Relaxed structures from a DFT study of a Si dangling bond (backed by two N and one O) near the interface of Si2N2O on Si(001)

They can include metastable forms and reference structures, such as a clean host or a free molecule. Learned potentials proposed many of the starting structures, and made any amorphous part.

A reaction's end (H9N50O26Si161, net moment 1 μB), relaxed in r2SCAN:
246
Lattice="11.5491 0 0 0 11.5491 0 -0.0578 0.2343 28.0609" pbc="T T T"
O 7.375 7.458 0.093
N 11.304 0.248 0.157
N 3.493 3.281 0.371
Si 9.48 3.919 0.748
Si 6.534 11.466 0.68
Si 1.371 0.313 0.886
Si 5.933 7.549 0.912
Si 1.373 7.741 0.921
Si 9.679 0.096 0.993
Si 5.096 3.655 0.954
Si 10.495 7.788 0.993
Si 2.079 3.994 1.162
Si 1.899 9.792 2.033
Si 5.821 1.773 2.119
Si 9.642 5.862 2.097
Si 5.953 9.609 2.076
Si 5.631 5.648 2.23
Si 9.754 9.66 2.24
Si 9.52 2.058 2.253
Si 1.679 2.056 2.412
Si 1.946 5.962 2.37
Si 3.904 9.74 3.367
Si 3.814 1.905 3.491
Si 7.674 5.792 3.474
Si 7.628 1.975 3.601
Si 11.494 5.77 3.603
Si 7.781 9.601 3.555
Si 0.089 9.731 3.611
Si 11.361 2.017 3.733
Si 3.848 5.915 3.702
Si 3.837 3.866 4.881
Si 7.687 3.918 4.916
Si 7.688 7.697 4.922
Si -0.007 7.755 4.927
Si 3.875 7.889 4.92
Si 3.834 11.575 4.884
Si 7.7 11.56 4.909
Si 11.515 0.058 5.013
Si 11.489 3.928 5.041
Si 1.931 0.059 6.295
Si 1.932 3.885 6.277
Si 5.751 3.928 6.257
Si 9.56 3.919 6.343
Si 9.611 7.744 6.302
Si 1.933 7.778 6.276
Si 5.775 7.797 6.306
Si 5.762 11.599 6.258
Si 9.58 11.58 6.334
Si 5.766 1.998 7.61
Si 1.941 5.821 7.613
Si 5.742 5.836 7.638
Si 1.926 1.985 7.652
Si 9.591 1.979 7.668
Si 9.595 5.832 7.687
Si 1.907 9.691 7.656
Si 5.766 9.716 7.667
Si 9.583 9.666 7.686
Si -0.012 1.991 9
Si 3.853 2.017 8.994
Si 7.664 1.999 9.014
Si 0.015 5.799 8.986
Si 3.826 5.813 9.014
Si 7.657 5.827 9.026
Si -0.012 9.686 9.021
Si 3.835 9.711 9.023
Si 7.664 9.715 9.054
Si 0.009 7.721 10.327
Si 3.83 7.75 10.333
Si -0.009 0.087 10.367
Si 3.841 0.122 10.368
Si 7.666 0.112 10.409
Si 0 3.895 10.398
Si 3.821 3.9 10.416
Si 7.669 3.898 10.414
Si 7.651 7.759 10.36
Si 9.619 7.728 11.64
Si 9.62 0.103 11.726
Si 1.92 0.165 11.724
Si 5.725 7.722 11.707
Si 1.922 7.759 11.695
Si 5.733 0.127 11.769
Si 1.899 3.898 11.813
Si 5.739 3.879 11.788
Si 9.619 3.891 11.763
Si 1.91 9.744 12.954
Si 5.697 9.676 12.983
Si 9.629 9.656 12.951
Si 5.753 5.813 13.113
Si 1.927 5.871 13.113
Si 9.583 5.858 13.06
Si 9.664 1.98 13.176
Si 1.894 1.999 13.261
Si 5.726 2.01 13.25
Si 7.668 9.543 14.203
Si 3.775 9.705 14.341
Si 0.007 9.83 14.283
Si 11.502 5.994 14.393
Si 7.739 1.938 14.523
Si 3.856 5.807 14.508
Si 7.683 5.775 14.469
Si -0.027 2.042 14.693
Si 3.795 1.993 14.706
Si 7.661 11.37 15.589
Si 7.6 7.75 15.727
Si 3.781 7.811 15.718
Si -0.012 8.002 15.669
Si 7.828 3.885 15.899
Si 0.008 4.189 15.85
Si 3.801 11.455 15.911
Si 11.447 11.5 15.945
Si 3.811 4.011 16.081
Si 9.56 8.225 16.897
Si 5.848 10.697 16.89
Si 1.864 7.878 17.084
Si 5.654 8.183 17.055
Si 5.899 3.674 17.212
Si 9.369 11.123 17.155
Si 9.742 4.418 17.317
Si 1.808 4.644 17.32
Si 1.836 11.116 17.262
O 9.279 1.014 17.993
N 1.693 6.308 18.03
N 1.919 9.462 17.996
N 9.105 9.594 18.05
N 6.075 2.201 18.266
H 10.084 3.36 18.294
Si 9.759 6.584 18.448
O 5.32 7.275 18.431
O 1.514 3.5 18.491
N 1.926 0.641 18.643
N 6.324 4.7 18.613
Si 6.141 0.503 18.717
N 8.255 7.158 19.093
Si 1.738 2.204 19.42
Si 5.507 5.976 19.402
Si 8.844 1.466 19.471
Si 6.645 3.273 19.496
Si 8.3 8.855 19.463
N 11.013 7.059 19.635
N 4.841 11.21 19.609
Si 1.101 6.563 19.664
Si 1.644 9.482 19.693
Si 3.303 0.335 19.754
N 7.489 0.492 19.872
H 7.922 6.679 19.924
O 6.824 9.402 19.933
N 3.375 2.043 19.99
N 8.244 3.024 19.963
N 4.109 5.122 19.96
O 0.064 9.682 20.023
N 2.092 7.93 20.33
O 10.121 1.177 20.431
Si 4.127 3.411 20.66
Si 10.839 8.416 20.7
Si 5.519 10.027 20.737
N 2.496 10.632 20.686
O 5.72 3.134 20.846
N 1.329 5.309 20.76
O 6.257 6.465 20.829
N 0.819 2.486 20.944
N 9.223 8.798 20.937
Si 2.992 5.468 21.185
N 4.737 8.602 21.399
Si 7.488 0.354 21.584
Si 10.847 2.078 21.568
Si 8.435 3.279 21.673
O 10.049 3.505 21.78
Si 1.344 3.908 21.781
Si 3.095 8.138 21.753
N 3.065 3.897 21.875
N 6.018 11.157 21.986
H 7.7 4.453 22.119
Si 5.909 7.466 22.083
O -0.013 8.211 22.164
N 8.705 10.991 22.335
N 3.064 6.586 22.444
Si 2.426 10.75 22.373
N 8.039 1.786 22.489
Si 8.674 9.307 22.467
N 7.159 8.491 22.734
O 3.605 11.723 22.796
N 2.669 9.212 23.036
O 1.107 11.331 23.063
Si 5.143 0.353 23.224
N 10.767 1.415 23.181
Si 9.138 0.729 23.398
N 5.153 2.071 23.373
H 6.032 2.571 23.39
N 0.802 4.274 23.429
N 5.363 6.426 23.463
H 6.777 8.817 23.623
Si 11.075 8.059 23.705
O 7.915 6.069 23.834
Si 0.812 1.14 23.898
N 2.199 2.174 23.949
Si 3.754 5.991 23.909
N 10.503 6.484 23.893
N 9.725 9.124 23.897
Si 3.864 2.645 24.297
Si 11.284 5.091 24.398
N 3.482 4.378 24.48
Si 6.51 6.021 24.615
Si 1.872 3.723 24.696
Si 2.438 8.918 24.674
Si 9.18 5.946 24.786
N 0.84 8.151 24.808
N 5.454 11.393 24.814
N 8.539 11.58 24.91
N 9.839 4.359 24.998
H 5.349 10.432 25.112
N 3.096 7.003 25.211
O 6.519 4.536 25.261
Si 9.25 10.058 25.262
O 0.542 0.911 25.485
O 1.704 10.333 25.491
H 0.732 10.317 25.646
O 6.456 7.214 25.735
O 3.723 9.253 25.758
N 0.668 5.485 25.859
Si 1.426 6.966 25.888
N 4.107 2.074 25.953
H 2.17 10.985 26.045
Si 5.422 1.002 26.073
N 6.85 1.996 26.138
O 10.562 10.548 26.146
O 8.916 6.694 26.203
O 8.178 9.226 26.169
N 9.738 1.791 26.323
Si 8.226 1 26.367
N 1.641 3.245 26.351
Si 9.717 3.485 26.453
Si 10.944 0.597 26.55
Si 6.852 3.662 26.618
Si 7.733 7.737 26.605
Si 3.598 7.907 26.688
Si 2.934 2.416 27.15
Si 0.784 4.394 27.287
N 8.341 3.938 27.379
N 2.007 7.651 27.364
O 5.439 11.68 27.455
O 5.733 4.23 27.591
H 10.053 8.159 27.632
O 2.375 0.948 27.715
N 10.762 3.997 27.694
O 4.716 7.79 27.789
N 8.133 0.281 27.983

A reaction's end (H9N50O26Si161, net moment 1 μB), relaxed in r2SCAN:
246
Lattice="11.5491 0 0 0 11.5491 0 -0.0578 0.2343 28.0609" pbc="T T T"
O 7.328 7.469 0.084
N 11.361 0.223 0.167
N 3.532 3.313 0.4
Si 6.545 11.479 0.645
Si 9.504 3.931 0.731
Si 1.419 0.296 0.888
Si 5.874 7.609 0.867
Si 1.319 7.687 0.905
Si 9.719 0.094 0.978
Si 5.131 3.695 0.955
Si 10.448 7.789 1.004
Si 2.091 3.998 1.162
Si 1.9 9.753 2.011
Si 5.836 1.791 2.108
Si 9.614 5.863 2.109
Si 5.957 9.636 2.075
Si 9.547 2.059 2.239
Si 5.594 5.703 2.212
Si 9.756 9.67 2.247
Si 1.693 2.05 2.41
Si 1.912 5.947 2.395
Si 3.896 9.735 3.364
Si 3.826 1.899 3.486
Si 7.642 5.801 3.47
Si 7.646 1.974 3.587
Si 11.467 5.752 3.621
Si 7.779 9.611 3.556
Si 0.099 9.723 3.603
Si 11.375 2.017 3.736
Si 3.826 5.914 3.704
Si 3.838 3.862 4.874
Si 7.675 3.917 4.903
Si 7.683 7.702 4.914
Si 11.535 7.751 4.921
Si 3.869 7.886 4.917
Si 3.831 11.572 4.878
Si 7.704 11.567 4.906
Si 11.519 0.051 5.005
Si 11.478 3.917 5.055
Si 1.93 0.057 6.291
Si 1.932 3.878 6.273
Si 5.747 3.921 6.254
Si 9.544 3.914 6.342
Si 9.604 7.741 6.298
Si 1.927 7.776 6.274
Si 5.771 7.794 6.302
Si 5.76 11.596 6.25
Si 9.584 11.577 6.33
Si 5.761 1.993 7.61
Si 1.942 5.815 7.61
Si 5.739 5.83 7.636
Si 1.924 1.981 7.652
Si 9.582 1.975 7.668
Si 9.589 5.826 7.686
Si 1.901 9.688 7.657
Si 5.765 9.715 7.665
Si 9.579 9.664 7.688
Si -0.018 1.988 8.996
Si 3.848 2.011 8.995
Si 7.657 1.992 9.016
Si 0.012 5.791 8.979
Si 3.825 5.807 9.012
Si 7.653 5.823 9.027
Si -0.017 9.682 9.021
Si 3.832 9.707 9.021
Si 7.66 9.712 9.057
Si 0.006 7.712 10.319
Si 3.827 7.745 10.33
Si 3.838 0.117 10.369
Si 7.661 0.109 10.413
Si -0.004 3.89 10.395
Si 3.819 3.895 10.416
Si 7.663 3.891 10.413
Si 7.646 7.754 10.358
Si -0.017 11.633 10.366
Si 9.615 7.722 11.635
Si 9.616 0.1 11.731
Si 1.913 0.158 11.724
Si 5.721 7.717 11.707
Si 1.918 7.752 11.691
Si 5.728 0.12 11.776
Si 1.894 3.892 11.814
Si 5.735 3.874 11.792
Si 9.615 3.886 11.764
Si 9.627 9.648 12.948
Si 1.904 9.735 12.951
Si 5.694 9.667 12.986
Si 5.748 5.809 13.117
Si 1.921 5.867 13.113
Si 9.576 5.855 13.058
Si 9.659 1.977 13.182
Si 1.888 1.992 13.262
Si 5.721 2.005 13.258
Si 7.667 9.534 14.202
Si 3.77 9.695 14.336
Si 0.002 9.821 14.281
Si 11.493 5.993 14.39
Si 7.735 1.936 14.529
Si 3.849 5.802 14.507
Si 7.679 5.772 14.471
Si -0.03 2.038 14.697
Si 3.786 1.984 14.709
Si 7.658 11.361 15.586
Si 7.598 7.745 15.734
Si 3.771 7.804 15.72
Si -0.018 7.997 15.674
Si 7.822 3.886 15.907
Si 0.002 4.194 15.851
Si 3.793 11.438 15.907
Si 11.441 11.488 15.943
Si 3.801 4.006 16.081
Si 9.555 8.222 16.909
Si 5.843 10.69 16.887
Si 1.856 7.873 17.095
Si 5.646 8.179 17.057
Si 5.887 3.676 17.217
Si 9.363 11.116 17.159
Si 9.74 4.42 17.325
Si 1.799 4.658 17.329
Si 1.828 11.1 17.265
O 9.284 1.02 17.971
N 1.694 6.315 18.043
N 1.907 9.447 17.999
N 9.096 9.591 18.053
N 6.075 2.197 18.25
H 10.09 3.352 18.287
O 5.309 7.276 18.429
O 1.491 3.51 18.48
Si 9.77 6.583 18.466
N 1.93 0.657 18.607
N 6.288 4.702 18.617
Si 6.148 0.497 18.712
N 8.256 7.152 19.089
Si 1.729 2.207 19.403
Si 5.491 5.989 19.423
Si 8.844 1.469 19.454
Si 6.629 3.27 19.491
Si 8.289 8.848 19.479
N 11.019 7.052 19.644
N 4.849 11.214 19.591
Si 3.312 0.349 19.722
Si 1.117 6.568 19.698
Si 1.652 9.465 19.709
N 7.506 0.473 19.846
N 8.23 3.022 19.945
H 7.911 6.671 19.915
O 6.801 9.381 19.929
N 3.372 2.064 19.954
N 4.101 5.153 20.013
O 0.069 9.668 20.037
O 10.118 1.179 20.413
N 2.095 7.926 20.377
N 2.517 10.64 20.63
Si 4.114 3.424 20.661
Si 10.838 8.408 20.721
Si 5.498 10.017 20.744
O 5.706 3.126 20.834
N 1.338 5.313 20.786
O 6.262 6.496 20.825
N 0.808 2.483 20.913
N 9.217 8.785 20.944
Si 2.991 5.487 21.264
N 4.704 8.609 21.454
Si 7.507 0.331 21.562
Si 10.836 2.086 21.553
Si 8.419 3.268 21.66
O 10.031 3.511 21.752
Si 1.344 3.887 21.768
N 3.059 3.88 21.885
Si 3.045 8.165 21.874
N 6.034 11.155 21.957
H 7.677 4.438 22.112
Si 5.893 7.468 22.104
O -0.037 8.187 22.186
Si 2.452 10.799 22.311
N 8.717 10.975 22.333
N 8.033 1.769 22.463
N 3.024 6.597 22.543
Si 8.68 9.291 22.487
O 3.646 0.241 22.67
N 7.156 8.488 22.748
O 1.11 11.455 22.876
N 2.597 9.306 23.079
Si 5.168 0.388 23.181
N 10.732 1.441 23.173
Si 9.13 0.722 23.391
N 5.159 2.103 23.367
H 6.033 2.609 23.427
N 0.777 4.183 23.394
N 5.369 6.389 23.451
H 6.768 8.834 23.627
Si 11.083 8.035 23.743
Si 0.762 1.13 23.866
O 7.925 6.059 23.852
N 10.503 6.456 23.904
N 9.728 9.108 23.924
N 2.183 2.144 24.025
Si 3.77 5.994 23.996
Si 3.86 2.676 24.289
Si 11.267 5.032 24.335
N 3.461 4.348 24.453
Si 6.508 5.988 24.607
Si 2.027 9.476 24.742
Si 1.846 3.758 24.756
Si 9.185 5.931 24.81
N 0.853 8.105 24.833
N 5.575 11.426 24.752
H 2.652 0.707 24.9
N 8.57 11.589 24.907
N 9.833 4.333 25.004
H 5.411 10.47 25.042
O 6.531 4.5 25.249
O 2.917 11.354 25.19
Si 9.216 10.037 25.285
O 0.501 0.698 25.408
N 3.231 6.752 25.431
N 0.792 5.338 25.723
Si 1.519 6.883 25.815
O 6.419 7.148 25.753
O 3.235 9.245 25.903
Si 5.474 1.018 26.026
N 4.176 2.124 25.965
N 6.906 1.996 26.139
O 8.067 9.209 26.108
O 8.903 6.694 26.22
H 2.815 11.356 26.153
O 10.395 10.479 26.327
Si 8.279 0.997 26.37
N 9.808 1.758 26.372
N 1.661 3.156 26.404
Si 9.756 3.451 26.457
Si 10.971 0.469 26.55
Si 6.884 3.655 26.614
Si 7.687 7.719 26.59
Si 3.47 7.867 26.71
Si 3.005 2.422 27.181
Si 0.825 4.366 27.272
N 8.375 3.917 27.382
N 1.911 7.472 27.41
O 5.473 11.677 27.409
O 5.793 4.25 27.607
N 10.788 4.046 27.684
H 9.991 8.146 27.651
O 2.488 0.952 27.789
O 4.649 7.965 27.777
N 8.151 0.285 27.998

A reaction's end (H9N50O26Si161, net moment 1 μB), relaxed in r2SCAN:
246
Lattice="11.5491 0 0 0 11.5491 0 -0.0578 0.2343 28.0609" pbc="T T T"
O 7.375 7.459 0.093
N 11.304 0.248 0.157
N 3.493 3.28 0.372
Si 9.48 3.919 0.748
Si 6.534 11.465 0.68
Si 1.371 0.312 0.886
Si 5.932 7.549 0.912
Si 1.373 7.741 0.921
Si 9.678 0.096 0.993
Si 5.096 3.655 0.954
Si 10.495 7.788 0.993
Si 2.079 3.994 1.162
Si 1.899 9.792 2.032
Si 5.821 1.772 2.119
Si 9.642 5.862 2.097
Si 5.952 9.609 2.076
Si 5.631 5.648 2.23
Si 9.753 9.66 2.24
Si 9.52 2.058 2.253
Si 1.679 2.055 2.412
Si 1.946 5.961 2.37
Si 3.904 9.74 3.367
Si 3.814 1.905 3.491
Si 7.674 5.792 3.474
Si 7.628 1.975 3.601
Si 11.494 5.77 3.603
Si 7.78 9.601 3.555
Si 0.089 9.731 3.611
Si 11.361 2.017 3.733
Si 3.849 5.915 3.701
Si 3.837 3.866 4.88
Si 7.687 3.918 4.916
Si 7.688 7.697 4.922
Si -0.007 7.755 4.927
Si 3.875 7.889 4.92
Si 3.834 11.575 4.884
Si 7.7 11.56 4.909
Si 11.515 0.058 5.013
Si 11.489 3.928 5.041
Si 1.931 0.059 6.295
Si 1.932 3.884 6.277
Si 5.751 3.928 6.257
Si 9.56 3.919 6.344
Si 9.611 7.744 6.303
Si 1.933 7.778 6.277
Si 5.775 7.797 6.307
Si 5.762 11.598 6.258
Si 9.581 11.58 6.334
Si 5.766 1.998 7.61
Si 1.941 5.821 7.613
Si 5.742 5.836 7.638
Si 1.926 1.985 7.652
Si 9.591 1.979 7.668
Si 9.595 5.831 7.687
Si 1.907 9.691 7.657
Si 5.766 9.716 7.667
Si 9.583 9.666 7.686
Si -0.012 1.991 9
Si 3.853 2.017 8.994
Si 7.664 1.999 9.014
Si 0.015 5.799 8.986
Si 3.826 5.813 9.014
Si 7.657 5.827 9.027
Si -0.012 9.686 9.021
Si 3.836 9.711 9.023
Si 7.664 9.714 9.054
Si 0.009 7.721 10.327
Si 3.83 7.75 10.333
Si -0.009 0.087 10.368
Si 3.841 0.122 10.368
Si 7.666 0.112 10.409
Si 0 3.895 10.398
Si 3.821 3.9 10.417
Si 7.669 3.897 10.414
Si 7.651 7.758 10.36
Si 9.619 7.728 11.641
Si 9.62 0.103 11.727
Si 1.92 0.165 11.724
Si 5.725 7.721 11.707
Si 1.922 7.759 11.695
Si 5.733 0.127 11.77
Si 1.899 3.898 11.813
Si 5.739 3.879 11.788
Si 9.619 3.891 11.763
Si 1.91 9.744 12.954
Si 5.697 9.676 12.983
Si 9.629 9.656 12.951
Si 5.753 5.813 13.113
Si 1.927 5.871 13.113
Si 9.583 5.858 13.06
Si 9.664 1.98 13.176
Si 1.894 1.999 13.261
Si 5.726 2.01 13.251
Si 7.668 9.543 14.203
Si 3.775 9.705 14.341
Si 0.006 9.83 14.283
Si 11.502 5.993 14.393
Si 7.739 1.938 14.524
Si 3.855 5.807 14.508
Si 7.683 5.774 14.469
Si -0.027 2.042 14.694
Si 3.795 1.993 14.707
Si 7.66 11.37 15.59
Si 7.6 7.749 15.727
Si 3.781 7.81 15.718
Si -0.012 8.002 15.669
Si 7.828 3.884 15.9
Si 0.008 4.189 15.851
Si 3.801 11.454 15.911
Si 11.447 11.5 15.945
Si 3.811 4.011 16.081
Si 9.56 8.225 16.897
Si 5.847 10.695 16.891
Si 1.864 7.878 17.084
Si 5.654 8.184 17.055
Si 5.899 3.674 17.212
Si 9.369 11.122 17.155
Si 9.742 4.418 17.319
Si 1.808 4.644 17.32
Si 1.836 11.116 17.262
O 9.279 1.013 17.992
N 1.693 6.308 18.03
N 1.919 9.462 17.996
N 9.105 9.594 18.05
N 6.075 2.201 18.266
H 10.084 3.361 18.296
Si 9.759 6.584 18.448
O 5.319 7.276 18.432
O 1.514 3.5 18.492
N 1.926 0.641 18.643
N 6.324 4.7 18.613
Si 6.141 0.503 18.716
N 8.255 7.158 19.093
Si 1.738 2.204 19.42
Si 5.507 5.976 19.401
Si 8.844 1.466 19.471
Si 6.645 3.273 19.496
Si 8.3 8.856 19.463
N 11.013 7.059 19.635
N 4.842 11.21 19.608
Si 1.101 6.563 19.664
Si 1.644 9.482 19.693
Si 3.303 0.335 19.754
N 7.488 0.492 19.872
H 7.922 6.679 19.924
O 6.824 9.402 19.932
N 3.375 2.043 19.99
N 8.244 3.024 19.963
N 4.109 5.122 19.96
O 0.064 9.683 20.023
N 2.092 7.93 20.33
O 10.12 1.176 20.431
Si 4.127 3.411 20.661
Si 10.839 8.417 20.7
Si 5.519 10.027 20.737
N 2.497 10.632 20.687
O 5.72 3.135 20.846
N 1.329 5.309 20.76
O 6.257 6.465 20.829
N 0.819 2.486 20.944
N 9.223 8.798 20.936
Si 2.992 5.468 21.186
N 4.736 8.602 21.4
Si 7.488 0.354 21.584
Si 10.846 2.077 21.568
Si 8.435 3.279 21.672
O 10.049 3.505 21.78
Si 1.344 3.908 21.781
Si 3.094 8.138 21.753
N 3.065 3.897 21.875
N 6.017 11.158 21.986
H 7.699 4.452 22.119
Si 5.908 7.466 22.083
O -0.013 8.211 22.163
N 8.705 10.991 22.335
N 3.063 6.586 22.444
Si 2.425 10.75 22.373
N 8.039 1.786 22.489
Si 8.674 9.307 22.467
N 7.159 8.492 22.734
O 3.604 11.722 22.797
N 2.668 9.212 23.037
O 1.107 11.331 23.063
Si 5.142 0.353 23.224
N 10.767 1.415 23.181
Si 9.138 0.729 23.398
N 5.152 2.071 23.373
H 6.03 2.572 23.388
N 0.801 4.274 23.428
N 5.363 6.426 23.463
H 6.775 8.82 23.621
Si 11.075 8.059 23.705
O 7.914 6.07 23.834
Si 0.812 1.14 23.898
N 2.199 2.175 23.949
Si 3.754 5.991 23.909
N 10.503 6.484 23.892
N 9.726 9.124 23.896
Si 3.863 2.645 24.298
Si 11.284 5.091 24.398
N 3.482 4.378 24.481
Si 6.51 6.021 24.615
Si 1.871 3.723 24.696
Si 2.438 8.918 24.674
Si 9.18 5.946 24.785
N 0.839 8.151 24.808
N 5.454 11.393 24.814
N 8.539 11.58 24.909
N 9.838 4.359 24.998
H 5.347 10.433 25.112
N 3.096 7.003 25.211
O 6.519 4.536 25.26
Si 9.25 10.058 25.261
O 0.542 0.912 25.485
O 1.703 10.334 25.49
H 0.731 10.316 25.644
O 6.456 7.213 25.735
O 3.722 9.254 25.759
N 0.669 5.484 25.858
Si 1.426 6.965 25.887
N 4.107 2.074 25.953
H 2.168 10.986 26.044
Si 5.422 1.003 26.073
N 6.85 1.996 26.138
O 10.562 10.548 26.146
O 8.916 6.693 26.203
O 8.178 9.226 26.168
N 9.738 1.791 26.323
Si 8.226 1 26.367
N 1.641 3.245 26.352
Si 9.716 3.485 26.453
Si 10.944 0.597 26.55
Si 6.851 3.662 26.618
Si 7.733 7.737 26.605
Si 3.597 7.907 26.688
Si 2.934 2.415 27.15
Si 0.784 4.394 27.288
N 8.341 3.938 27.378
N 2.007 7.651 27.363
O 5.439 11.68 27.455
O 5.732 4.23 27.59
H 10.053 8.157 27.631
O 2.375 0.948 27.715
N 10.762 3.997 27.693
O 4.715 7.789 27.789
N 8.133 0.281 27.982

A reaction's end (H9N50O26Si161, net moment 1 μB), relaxed in r2SCAN:
246
Lattice="11.5491 0 0 0 11.5491 0 -0.0578 0.2343 28.0609" pbc="T T T"
O 7.349 7.446 0.096
N 11.276 0.281 0.204
N 3.48 3.329 0.371
Si 1.118 8.339 0.417
Si 9.477 3.936 0.705
Si 6.504 11.465 0.677
Si 1.344 0.38 0.91
Si 5.085 3.693 0.925
Si 5.894 7.598 0.869
Si 9.653 0.121 1.008
Si 10.376 7.844 0.973
Si 2.063 4.068 1.12
Si 5.795 1.801 2.103
Si 9.62 5.884 2.075
Si 5.949 9.623 2.096
Si 1.893 9.858 2.076
Si 9.492 2.094 2.248
Si 5.59 5.692 2.2
Si 9.732 9.701 2.276
Si 1.656 2.137 2.409
Si 1.96 5.966 2.401
Si 3.896 9.744 3.386
Si 3.791 1.923 3.481
Si 7.648 5.814 3.454
Si 7.601 2 3.594
Si 11.48 5.82 3.575
Si 7.763 9.625 3.582
Si 0.079 9.77 3.625
Si 11.339 2.067 3.73
Si 3.846 5.918 3.718
Si 3.817 0.046 4.881
Si 7.683 0.043 4.913
Si 3.838 3.867 4.888
Si 7.666 3.942 4.906
Si 7.678 7.706 4.918
Si 11.532 7.786 4.919
Si 3.866 7.892 4.929
Si 11.5 0.101 5.011
Si 11.476 3.974 5.032
Si 1.916 0.079 6.292
Si 5.745 0.067 6.258
Si 9.569 0.057 6.333
Si 1.921 3.901 6.268
Si 5.746 3.938 6.265
Si 9.545 3.946 6.333
Si 1.921 7.789 6.276
Si 5.769 7.804 6.31
Si 9.603 7.755 6.299
Si 5.761 2.009 7.618
Si 1.937 5.83 7.614
Si 5.733 5.844 7.646
Si 1.92 2.002 7.651
Si 9.583 2.003 7.664
Si 9.586 5.845 7.691
Si 1.896 9.705 7.655
Si 5.761 9.729 7.666
Si 9.576 9.683 7.682
Si -0.019 2.001 8.996
Si 3.845 2.027 8.995
Si 7.66 2.007 9.015
Si 0.01 5.8 8.983
Si 3.82 5.819 9.018
Si 7.651 5.834 9.03
Si 3.828 9.718 9.02
Si 11.529 9.692 9.02
Si 7.659 9.724 9.054
Si 0.008 7.722 10.321
Si 3.827 7.757 10.333
Si -0.014 0.093 10.364
Si 3.839 0.128 10.366
Si 7.666 0.119 10.408
Si -0.002 3.898 10.398
Si 3.819 3.905 10.42
Si 7.664 3.901 10.413
Si 7.647 7.765 10.358
Si 9.617 7.725 11.634
Si 9.619 0.103 11.727
Si 1.917 0.162 11.723
Si 5.724 7.723 11.708
Si 1.92 7.756 11.695
Si 5.732 0.127 11.772
Si 1.897 3.895 11.816
Si 5.739 3.878 11.792
Si 9.615 3.889 11.762
Si 9.631 9.651 12.945
Si 1.913 9.739 12.953
Si 5.704 9.674 12.985
Si 5.754 5.811 13.115
Si 1.929 5.867 13.115
Si 9.579 5.854 13.055
Si 9.663 1.977 13.177
Si 1.897 1.993 13.263
Si 5.728 2.007 13.256
Si 7.677 9.538 14.205
Si 3.782 9.691 14.337
Si 0.006 9.818 14.276
Si 11.497 5.981 14.384
Si 7.742 1.934 14.528
Si 3.861 5.79 14.509
Si 7.685 5.771 14.469
Si -0.027 2.033 14.689
Si 3.798 1.981 14.709
Si 7.673 11.362 15.594
Si 7.609 7.743 15.732
Si 3.789 7.794 15.714
Si -0.016 7.986 15.657
Si 0.009 4.18 15.845
Si 7.833 3.883 15.903
Si 3.81 11.435 15.907
Si 11.446 11.486 15.935
Si 3.821 3.994 16.092
Si 9.568 8.211 16.908
Si 5.86 10.686 16.895
Si 1.86 7.849 17.065
Si 5.66 8.169 17.06
Si 5.916 3.66 17.232
Si 1.837 11.095 17.243
Si 9.38 11.112 17.168
Si 9.75 4.41 17.321
Si 1.806 4.628 17.323
O 9.308 0.998 18.006
N 1.689 6.29 18.018
N 1.913 9.429 17.954
N 9.116 9.581 18.051
N 6.115 2.187 18.264
H 10.089 3.338 18.279
O 5.33 7.254 18.426
O 1.497 3.49 18.484
Si 9.78 6.573 18.465
N 1.942 0.646 18.589
N 6.333 4.684 18.627
Si 6.184 0.489 18.725
N 8.271 7.148 19.09
Si 1.736 2.188 19.413
Si 5.515 5.964 19.419
Si 8.879 1.442 19.496
Si 6.672 3.255 19.512
Si 8.315 8.841 19.479
N 11.027 7.039 19.648
N 4.884 11.208 19.597
Si 3.338 0.33 19.685
Si 1.118 6.54 19.673
Si 1.668 9.435 19.656
N 7.521 0.465 19.878
N 3.39 2.039 19.939
H 7.922 6.665 19.913
O 6.829 9.374 19.926
N 8.273 3.004 19.975
N 4.117 5.123 19.985
O 0.093 9.646 20.005
N 2.114 7.893 20.323
O 10.145 1.129 20.453
Si 4.13 3.396 20.65
N 2.556 10.592 20.56
Si 10.861 8.404 20.718
Si 5.526 10.001 20.741
O 5.725 3.111 20.842
N 1.338 5.294 20.771
O 6.284 6.458 20.825
N 0.821 2.46 20.928
N 9.242 8.784 20.945
Si 2.999 5.452 21.226
N 4.741 8.574 21.418
Si 7.508 0.325 21.597
Si 10.882 1.996 21.62
Si 8.472 3.246 21.692
O 10.085 3.438 21.811
Si 1.338 3.878 21.77
Si 3.089 8.115 21.784
N 3.058 3.858 21.856
N 6.044 11.115 21.989
H 7.747 4.431 22.127
Si 5.92 7.438 22.097
O -0.003 8.226 22.188
Si 2.433 10.78 22.224
N 8.719 10.966 22.35
N 8.048 1.759 22.493
N 3.057 6.567 22.5
Si 8.693 9.287 22.486
O 3.63 0.192 22.633
N 7.177 8.463 22.742
O 1.058 11.44 22.697
N 2.616 9.264 22.961
Si 5.13 0.312 23.2
N 10.774 1.35 23.24
Si 9.147 0.708 23.421
N 5.182 2.019 23.389
H 6.066 2.508 23.439
N 0.809 4.245 23.427
N 5.385 6.373 23.451
H 6.789 8.801 23.625
Si 11.112 8.095 23.747
Si 0.872 0.951 23.945
O 7.948 6.059 23.851
N 10.548 6.51 23.913
N 9.737 9.13 23.933
N 2.214 2.078 23.962
Si 3.781 5.936 23.963
Si 3.877 2.581 24.292
N 3.496 4.282 24.412
Si 11.316 5.098 24.403
Si 1.888 3.631 24.639
Si 6.53 5.965 24.601
Si 2.275 9.322 24.613
Si 9.218 5.962 24.799
N 0.91 8.26 24.845
N 5.361 11.349 24.81
O 2.005 10.924 24.883
N 8.475 11.576 24.91
N 9.861 4.363 24.994
H 5.279 10.387 25.111
O 6.533 4.466 25.218
Si 9.187 10.056 25.285
N 3.213 6.744 25.382
O 0.454 0.965 25.528
Si 1.521 6.973 25.849
O 6.442 7.113 25.762
O 3.476 9.232 25.756
H 2.293 11.234 25.753
N 0.624 5.567 25.864
N 4.097 2.058 25.976
Si 5.385 0.961 26.076
O 8.059 9.204 26.111
N 6.813 1.96 26.171
O 8.931 6.707 26.215
N 1.645 3.296 26.328
O 10.394 10.558 26.265
Si 8.198 0.98 26.38
N 9.695 1.775 26.373
Si 9.718 3.467 26.434
Si 10.905 0.554 26.583
Si 6.843 3.636 26.603
Si 7.704 7.707 26.6
Si 3.566 7.861 26.655
Si 2.918 2.453 27.143
Si 0.774 4.454 27.238
N 8.335 3.942 27.358
N 2.018 7.575 27.398
O 5.415 11.627 27.456
O 5.739 4.25 27.573
H 0.625 9.663 27.551
N 10.765 4 27.678
O 4.728 7.973 27.729
H 9.754 8.28 27.691
O 2.351 1.015 27.756
N 8.098 0.273 28.018
